Relaxed structures from a DFT study of trimethyl(pyrrolidino)silane adsorbed on bare W(110)

They can include metastable forms and reference structures, such as a clean host or a free molecule. Learned potentials proposed many of the starting structures, and made any amorphous part.

A slab (C7H17NSiW64), relaxed in r2SCAN+rVV10 with the first 32 atoms held:
90
Lattice="10.9511 0 0 -3.6504 10.3248 0 0 0 31" pbc="T T F"
W 0.913 1.291 5
W 3.65 1.291 5
W 6.388 1.291 5
W 9.126 1.291 5
W 0 3.872 5
W 2.738 3.872 5
W 5.476 3.872 5
W 8.213 3.872 5
W -0.913 6.453 5
W 1.825 6.453 5
W 4.563 6.453 5
W 7.301 6.453 5
W -1.825 9.034 5
W 0.913 9.034 5
W 3.65 9.034 5
W 6.388 9.034 5
W 0 0 7.235
W 2.738 0 7.235
W 5.476 0 7.235
W 8.213 0 7.235
W -0.913 2.581 7.235
W 1.825 2.581 7.235
W 4.563 2.581 7.235
W 7.301 2.581 7.235
W -1.825 5.162 7.235
W 0.913 5.162 7.235
W 3.65 5.162 7.235
W 6.388 5.162 7.235
W -2.738 7.744 7.235
W 0 7.744 7.235
W 2.738 7.744 7.235
W 5.476 7.744 7.235
W 0.911 1.291 9.474
W 3.652 1.292 9.478
W 6.39 1.29 9.478
W 9.127 1.288 9.473
W 0.001 3.872 9.471
W 2.737 3.874 9.48
W 5.475 3.87 9.478
W 8.215 3.871 9.472
W -0.929 6.462 9.486
W 1.823 6.454 9.473
W 4.564 6.453 9.477
W 7.298 6.454 9.483
W -1.829 9.029 9.484
W 0.914 9.033 9.473
W 3.652 9.034 9.471
W 6.401 9.022 9.489
W -0.003 0.02 11.626
W 2.755 0.018 11.617
W 5.489 0 11.639
W 8.21 0.002 11.635
W -0.913 2.586 11.64
W 1.825 2.593 11.637
W 4.565 2.582 11.644
W 7.305 2.571 11.634
W 0.912 5.157 11.64
W 3.641 5.158 11.638
W 6.385 5.152 11.637
W 9.126 5.152 11.614
W 0.009 7.745 11.631
W 2.731 7.742 11.631
W 5.464 7.734 11.638
W 8.208 7.746 11.789
H -0.551 7.557 13.805
H -3.341 10.015 13.868
H 2.735 0.011 14.024
H 4.962 7.36 14.061
H 6.525 4.862 14.15
N -2.607 8.007 14.248
H 8.224 4.842 14.628
C -2.799 9.453 14.648
C -1.205 7.665 14.691
C 7.235 5.206 14.916
C -1.427 10.011 14.949
C 5.435 7.709 14.992
H 5.366 8.798 15.017
H -1.171 6.686 15.176
Si 7.153 7.039 15.229
C -0.694 8.816 15.542
H 0.391 8.906 15.471
H 7.517 9.528 15.538
H 2.183 0.563 15.595
H 6.949 4.685 15.837
H 4.799 7.315 15.794
H -0.964 8.681 16.593
C 7.607 7.259 17.042
H -2.376 6.817 17.286
H 7.61 8.294 17.387
H 6.856 6.726 17.633

A slab (C7H17NSiW64), relaxed in r2SCAN+rVV10 with the first 32 atoms held:
90
Lattice="10.9511 0 0 -3.6504 10.3248 0 0 0 31" pbc="T T F"
W 0.913 1.291 5
W 3.65 1.291 5
W 6.388 1.291 5
W 9.126 1.291 5
W 0 3.872 5
W 2.738 3.872 5
W 5.476 3.872 5
W 8.213 3.872 5
W -0.913 6.453 5
W 1.825 6.453 5
W 4.563 6.453 5
W 7.301 6.453 5
W -1.825 9.034 5
W 0.913 9.034 5
W 3.65 9.034 5
W 6.388 9.034 5
W 0 0 7.235
W 2.738 0 7.235
W 5.476 0 7.235
W 8.213 0 7.235
W -0.913 2.581 7.235
W 1.825 2.581 7.235
W 4.563 2.581 7.235
W 7.301 2.581 7.235
W -1.825 5.162 7.235
W 0.913 5.162 7.235
W 3.65 5.162 7.235
W 6.388 5.162 7.235
W -2.738 7.744 7.235
W 0 7.744 7.235
W 2.738 7.744 7.235
W 5.476 7.744 7.235
W 0.911 1.288 9.477
W 3.652 1.288 9.471
W 6.388 1.291 9.475
W 9.125 1.293 9.481
W 0.001 3.874 9.473
W 2.737 3.877 9.485
W 5.463 3.88 9.483
W 8.211 3.873 9.473
W 1.84 6.441 9.492
W -0.907 6.451 9.474
W 4.562 6.45 9.48
W 7.304 6.454 9.469
W -1.826 9.034 9.479
W 0.912 9.033 9.474
W 3.648 9.033 9.474
W 6.388 9.036 9.479
W 8.209 0.009 11.649
W 1.809 2.552 11.608
W 4.559 2.561 11.627
W 7.306 2.575 11.639
W 10.027 2.575 11.638
W 6.408 5.171 11.626
W 9.12 5.16 11.624
W -2.728 7.751 11.643
W -0.001 7.758 11.623
W 2.756 7.756 11.636
W 5.488 7.769 11.614
W -0.916 10.317 11.646
W 1.828 10.323 11.636
W 0.913 5.151 11.669
W -3.65 10.323 11.651
W 3.653 5.168 11.762
H 4.644 2.905 13.755
H 6.097 5.075 13.752
H 0.682 5.842 13.792
H 1.023 4.121 14.249
N 4.034 4.894 14.213
H 3.285 7.95 14.237
C 5.387 5.416 14.543
C 4.156 3.457 14.59
C 1.053 5.16 14.591
H 5.408 6.504 14.563
H 3.179 3 14.749
Si 2.725 5.692 15.207
C 2.985 7.532 15.206
H 0.298 5.255 15.378
H 2.052 8.027 15.493
H 5.833 2.531 15.591
C 5.137 3.352 15.773
H 6.946 4.607 15.804
C 5.86 4.711 15.813
H 3.753 7.826 15.928
H 4.618 3.144 16.708
H 5.592 5.286 16.7
C 2.745 5.113 16.993
H 2.514 4.051 17.091
H 3.665 5.322 17.539
H 1.94 5.659 17.495

A slab (C7H17NSiW64), relaxed in r2SCAN+rVV10 with the first 32 atoms held:
90
Lattice="10.9511 0 0 -3.6504 10.3248 0 0 0 31" pbc="T T F"
W 0.913 1.291 5
W 3.65 1.291 5
W 6.388 1.291 5
W 9.126 1.291 5
W 0 3.872 5
W 2.738 3.872 5
W 5.476 3.872 5
W 8.213 3.872 5
W -0.913 6.453 5
W 1.825 6.453 5
W 4.563 6.453 5
W 7.301 6.453 5
W -1.825 9.034 5
W 0.913 9.034 5
W 3.65 9.034 5
W 6.388 9.034 5
W 0 0 7.235
W 2.738 0 7.235
W 5.476 0 7.235
W 8.213 0 7.235
W -0.913 2.581 7.235
W 1.825 2.581 7.235
W 4.563 2.581 7.235
W 7.301 2.581 7.235
W -1.825 5.162 7.235
W 0.913 5.162 7.235
W 3.65 5.162 7.235
W 6.388 5.162 7.235
W -2.738 7.744 7.235
W 0 7.744 7.235
W 2.738 7.744 7.235
W 5.476 7.744 7.235
W 0.912 1.291 9.479
W 3.652 1.287 9.473
W 6.386 1.288 9.474
W 9.127 1.292 9.478
W -0.002 3.87 9.477
W 2.738 3.868 9.469
W 5.474 3.873 9.474
W 8.211 3.873 9.482
W -0.911 6.456 9.473
W 1.826 6.457 9.482
W 4.551 6.462 9.483
W 7.3 6.453 9.474
W -1.823 9.034 9.473
W 0.928 9.023 9.493
W 3.647 9.033 9.482
W 6.391 9.034 9.471
W 0.008 0.005 11.645
W 2.73 0.005 11.622
W 8.23 0.024 11.613
W 1.821 2.572 11.641
W 4.564 2.584 11.629
W 7.3 2.592 11.642
W 0.892 5.138 11.61
W 3.65 5.141 11.626
W 6.394 5.161 11.64
W 9.116 5.16 11.644
W 0 7.725 11.65
W 8.212 7.742 11.629
W 5.497 7.758 11.623
W 5.49 0.006 11.652
W -0.913 2.58 11.65
W 2.739 7.743 11.767
H 3.552 5.421 13.708
H 5.083 8.183 13.788
H 4.943 0.161 13.974
H -0.383 8.15 13.989
N 3.088 7.453 14.21
C 3.074 6 14.534
H 2.058 5.619 14.635
H 6.581 0.247 14.665
C 4.451 7.919 14.658
H 0.025 6.622 14.801
C 1.925 10.184 14.831
H 5.909 6.35 14.883
C 0.106 7.707 14.875
Si 1.824 8.355 15.168
H 4.367 8.861 15.207
C 5.107 6.798 15.475
H 5.148 0.401 15.682
H 4.373 4.748 15.722
C 3.999 5.772 15.72
H -0.522 8.025 15.716
H 5.545 7.175 16.399
H 3.483 5.948 16.663
C 2.156 8.129 17.005
H 3.192 8.309 17.3
H 1.864 7.14 17.361
H 1.536 8.856 17.537

A slab (C7H17NSiW64), relaxed in r2SCAN+rVV10 with the first 32 atoms held:
90
Lattice="10.9511 0 0 -3.6504 10.3248 0 0 0 31" pbc="T T F"
W 0.913 1.291 5
W 3.65 1.291 5
W 6.388 1.291 5
W 9.126 1.291 5
W 0 3.872 5
W 2.738 3.872 5
W 5.476 3.872 5
W 8.213 3.872 5
W -0.913 6.453 5
W 1.825 6.453 5
W 4.563 6.453 5
W 7.301 6.453 5
W -1.825 9.034 5
W 0.913 9.034 5
W 3.65 9.034 5
W 6.388 9.034 5
W 0 0 7.235
W 2.738 0 7.235
W 5.476 0 7.235
W 8.213 0 7.235
W -0.913 2.581 7.235
W 1.825 2.581 7.235
W 4.563 2.581 7.235
W 7.301 2.581 7.235
W -1.825 5.162 7.235
W 0.913 5.162 7.235
W 3.65 5.162 7.235
W 6.388 5.162 7.235
W -2.738 7.744 7.235
W 0 7.744 7.235
W 2.738 7.744 7.235
W 5.476 7.744 7.235
W 0.912 1.291 9.48
W 3.653 1.291 9.476
W 6.389 1.292 9.473
W 9.127 1.291 9.478
W -0.002 3.872 9.469
W 2.742 3.873 9.483
W 5.46 3.884 9.493
W 8.209 3.873 9.473
W 1.841 6.442 9.484
W 4.563 6.447 9.485
W -0.913 6.454 9.467
W 7.298 6.452 9.471
W -1.825 9.034 9.481
W 0.914 9.033 9.476
W 3.65 9.035 9.473
W 6.388 9.037 9.476
W -0.001 0.004 11.649
W 8.215 0.007 11.645
W 1.812 2.565 11.622
W 4.552 2.565 11.641
W 7.307 2.569 11.621
W 10.03 2.579 11.644
W -1.818 5.167 11.618
W 0.893 5.155 11.611
W -0.005 7.748 11.634
W -2.727 7.752 11.632
W 2.741 7.754 11.634
W 5.489 7.77 11.611
W -0.911 10.319 11.648
W 1.825 10.319 11.633
W 6.388 5.182 11.658
W 3.641 5.145 11.791
H 6.953 4.851 13.788
H 2.914 7.297 13.766
H 1.857 3.8 14.047
H 4.194 2.369 14.154
N 3.42 5.265 14.256
H 0.612 5.87 14.252
H 6.431 6.421 14.493
C 6.46 5.343 14.658
C 3.207 6.699 14.654
H 5.823 2.328 14.835
C 2.209 4.516 14.795
C 4.816 2.724 14.991
H 4.129 7.159 15.017
C 1.181 5.574 15.146
Si 4.84 4.581 15.156
H 7.187 5.156 15.458
C 2.036 6.741 15.625
H 1.521 7.702 15.574
H 2.481 3.948 15.692
H 4.401 2.25 15.886
H 0.462 5.216 15.884
H 2.374 6.582 16.652
C 4.659 5.014 16.976
H 4.75 6.087 17.164
H 3.731 4.664 17.432
H 5.481 4.527 17.508

A slab (C7H17NSiW64), relaxed in r2SCAN+rVV10 with the first 32 atoms held:
90
Lattice="10.9511 0 0 -3.6504 10.3248 0 0 0 31" pbc="T T F"
W 0.913 1.291 5
W 3.65 1.291 5
W 6.388 1.291 5
W 9.126 1.291 5
W 0 3.872 5
W 2.738 3.872 5
W 5.476 3.872 5
W 8.213 3.872 5
W -0.913 6.453 5
W 1.825 6.453 5
W 4.563 6.453 5
W 7.301 6.453 5
W -1.825 9.034 5
W 0.913 9.034 5
W 3.65 9.034 5
W 6.388 9.034 5
W 0 0 7.235
W 2.738 0 7.235
W 5.476 0 7.235
W 8.213 0 7.235
W -0.913 2.581 7.235
W 1.825 2.581 7.235
W 4.563 2.581 7.235
W 7.301 2.581 7.235
W -1.825 5.162 7.235
W 0.913 5.162 7.235
W 3.65 5.162 7.235
W 6.388 5.162 7.235
W -2.738 7.744 7.235
W 0 7.744 7.235
W 2.738 7.744 7.235
W 5.476 7.744 7.235
W 0.912 1.29 9.478
W 3.65 1.291 9.479
W 6.39 1.29 9.477
W 9.124 1.294 9.48
W 0.001 3.87 9.474
W 2.737 3.872 9.475
W 5.478 3.87 9.478
W 8.212 3.873 9.478
W -0.912 6.453 9.477
W 1.825 6.452 9.478
W 4.566 6.451 9.478
W 7.3 6.455 9.476
W -1.825 9.034 9.482
W 0.914 9.034 9.482
W 3.652 9.034 9.476
W 6.388 9.036 9.477
W -0.001 0 11.642
W -0.906 2.586 11.643
W 1.823 2.582 11.637
W 4.551 2.575 11.632
W -1.81 5.172 11.625
W 0.916 5.165 11.639
W 3.645 5.162 11.635
W 0.002 7.745 11.646
W 2.74 7.742 11.646
W -2.734 7.752 11.637
W 5.475 7.753 11.638
W -0.915 10.323 11.648
W 1.822 10.314 11.633
W 4.561 10.317 11.64
W 7.302 2.569 11.658
W 6.389 5.174 11.662
H 6.576 5.194 13.837
H 7.111 2.562 13.878
H 4.822 2.475 14.228
H -0.569 3.273 14.329
H 4.333 4.79 14.557
H -1.449 6.229 14.701
C 6.857 2.759 14.975
C 6.471 5.015 14.967
C 5.333 2.899 15.107
C 5.096 4.414 15.245
H 9.788 1.994 15.398
C -0.783 3.018 15.375
N 7.403 4.018 15.384
H 6.657 5.995 15.407
H 7.29 1.911 15.507
C -1.44 6.005 15.773
H 0.173 3.028 15.907
H 4.959 2.348 15.971
Si 8.98 4.253 16.11
H -0.417 6.161 16.126
H 4.789 4.669 16.261
H -2.075 6.739 16.274
C 8.846 3.956 17.951
H 8.507 2.939 18.164
H -1.139 4.092 18.444
H 8.135 4.646 18.411

The free adsorbate (C7H17NSi), relaxed in r2SCAN+rVV10:
26
C7H17NSi
Si -0.958 -0.804 0.22
C -0.936 -0.967 2.09
H -1.094 0 2.573
H -1.717 -1.645 2.444
H 0.021 -1.36 2.444
C -2.604 -0.094 -0.305
H -2.787 0.88 0.154
H -2.656 0.031 -1.389
H -3.421 -0.754 -0.004
C -0.679 -2.493 -0.528
H -1.441 -3.201 -0.193
H -0.712 -2.453 -1.619
H 0.293 -2.902 -0.24
C 2.465 1.183 -0.202
C 1.522 2.183 -0.865
C 0.159 1.709 -0.372
N 0.282 0.249 -0.35
C 1.701 -0.137 -0.333
H 3.454 1.143 -0.658
H 2.589 1.439 0.854
H 1.731 3.22 -0.601
H 1.575 2.087 -1.952
H -0.041 2.13 0.628
H -0.656 2.025 -1.028
H 1.975 -0.653 -1.263
H 1.936 -0.818 0.494

A slab (C7H17NSiW64), relaxed in rev-vdW-DF2 with the first 32 atoms held:
90
Lattice="10.9873 0 0 -3.6624 10.3589 0 0 0 31.1023" pbc="T T F"
W 0.916 1.295 5.016
W 3.662 1.295 5.016
W 6.409 1.295 5.016
W 9.156 1.295 5.016
W 0 3.885 5.016
W 2.747 3.885 5.016
W 5.494 3.885 5.016
W 8.24 3.885 5.016
W -0.916 6.474 5.016
W 1.831 6.474 5.016
W 4.578 6.474 5.016
W 7.325 6.474 5.016
W -1.831 9.064 5.016
W 0.916 9.064 5.016
W 3.662 9.064 5.016
W 6.409 9.064 5.016
W 0 0 7.259
W 2.747 0 7.259
W 5.494 0 7.259
W 8.24 0 7.259
W -0.916 2.59 7.259
W 1.831 2.59 7.259
W 4.578 2.59 7.259
W 7.325 2.59 7.259
W -1.831 5.179 7.259
W 0.916 5.179 7.259
W 3.662 5.179 7.259
W 6.409 5.179 7.259
W -2.747 7.77 7.259
W 0 7.77 7.259
W 2.747 7.77 7.259
W 5.494 7.77 7.259
W 0.915 1.296 9.501
W 3.664 1.296 9.505
W 6.411 1.294 9.505
W 9.157 1.293 9.5
W 0.001 3.885 9.498
W 2.747 3.887 9.507
W 5.494 3.884 9.505
W 8.242 3.883 9.5
W -0.932 6.484 9.513
W 1.83 6.474 9.5
W 4.578 6.474 9.504
W 7.324 6.476 9.511
W -1.836 9.058 9.514
W 0.918 9.064 9.5
W 3.664 9.064 9.499
W 6.422 9.052 9.516
W 9.154 5.169 11.649
W -0.002 0.018 11.658
W 2.763 0.019 11.651
W 5.505 0.001 11.673
W 8.238 0 11.669
W -0.916 2.594 11.671
W 1.831 2.6 11.671
W 4.58 2.591 11.678
W 7.328 2.579 11.668
W 0.915 5.175 11.671
W 3.654 5.177 11.674
W 6.404 5.169 11.667
W 0.011 7.772 11.66
W 2.744 7.768 11.665
W 5.485 7.758 11.668
W 8.234 7.771 11.824
H -0.534 7.599 13.839
H -3.354 10.021 13.931
H 2.714 0.044 14.083
H 6.684 4.827 14.22
H 5.037 7.358 14.16
N -2.594 8.021 14.328
H 8.381 4.844 14.74
C -1.176 7.7 14.746
C -2.807 9.469 14.727
C 7.369 5.181 15.014
C -1.437 10.05 15.021
C 5.485 7.641 15.133
H -1.115 6.715 15.235
H 5.382 8.729 15.249
Si 7.235 7.017 15.338
H 0.428 8.976 15.485
C -0.662 8.863 15.589
H 7.536 9.54 15.62
H 2.176 0.565 15.686
H 7.077 4.644 15.934
H 4.857 7.155 15.9
H -0.896 8.719 16.655
C 7.716 7.255 17.151
H -2.282 6.831 17.383
H 7.705 8.301 17.489
H 6.98 6.709 17.763

A slab (C7H17NSiW64), relaxed in vdW-DF2 with the first 32 atoms held:
90
Lattice="11.2424 0 0 -3.7475 10.5994 0 0 0 31.8246" pbc="T T F"
W 0.937 1.325 5.133
W 3.747 1.325 5.133
W 6.558 1.325 5.133
W 9.369 1.325 5.133
W 0 3.975 5.133
W 2.811 3.975 5.133
W 5.622 3.975 5.133
W 8.431 3.975 5.133
W -0.937 6.625 5.133
W 1.873 6.625 5.133
W 4.684 6.625 5.133
W 7.495 6.625 5.133
W -1.874 9.274 5.133
W 0.937 9.274 5.133
W 3.747 9.274 5.133
W 6.558 9.274 5.133
W 0 0 7.427
W 2.811 0 7.427
W 5.622 0 7.427
W 8.431 0 7.427
W -0.937 2.65 7.427
W 1.873 2.65 7.427
W 4.684 2.65 7.427
W 7.495 2.65 7.427
W -1.874 5.299 7.427
W 0.937 5.299 7.427
W 3.747 5.299 7.427
W 6.558 5.299 7.427
W -2.811 7.95 7.427
W 0 7.95 7.427
W 2.811 7.95 7.427
W 5.622 7.95 7.427
W 0.936 1.325 9.727
W 3.747 1.324 9.73
W 6.559 1.325 9.731
W 9.368 1.325 9.728
W 0 3.975 9.727
W 2.811 3.976 9.73
W 5.621 3.975 9.73
W 8.433 3.975 9.728
W -0.939 6.626 9.732
W 1.873 6.625 9.729
W 4.683 6.625 9.728
W 7.496 6.628 9.732
W -1.874 9.272 9.734
W 0.937 9.273 9.73
W 3.748 9.275 9.728
W 6.559 9.273 9.731
W -0.002 0.004 11.944
W 2.815 0.011 11.94
W 5.627 0.003 11.949
W -0.937 2.648 11.948
W 1.872 2.656 11.947
W 0.937 5.297 11.948
W 6.553 5.294 11.943
W 9.365 5.292 11.941
W 5.617 7.946 11.947
W 2.813 7.951 11.948
W 8.432 0 11.951
W 7.495 2.646 11.95
W 4.685 2.652 11.952
W 3.744 5.3 11.951
W 8.426 7.947 11.97
W 0.007 7.95 11.956
H -0.413 8 14.529
H 2.708 0.176 14.7
H 8.328 5.143 14.882
H -3.294 10.037 14.944
H 5.949 7.257 15.011
C -0.794 8.103 15.569
N -2.278 8.24 15.563
C -2.622 9.697 15.742
C -1.276 10.454 15.724
H 0.77 9.627 15.856
C 8.48 5.312 15.952
H -0.468 7.203 16.097
C 6.164 7.397 16.075
H -1.714 5.095 16.177
C -0.247 9.404 16.189
H 2.451 0.754 16.342
H 5.869 8.416 16.343
H 7.871 4.577 16.488
Si 7.982 7.061 16.456
H 5.521 6.709 16.634
H -3.142 9.865 16.694
H -0.243 9.328 17.281
C 8.27 7.253 18.327
H -1.924 7.079 18.588
H 8.001 8.252 18.681
H 7.669 6.532 18.89
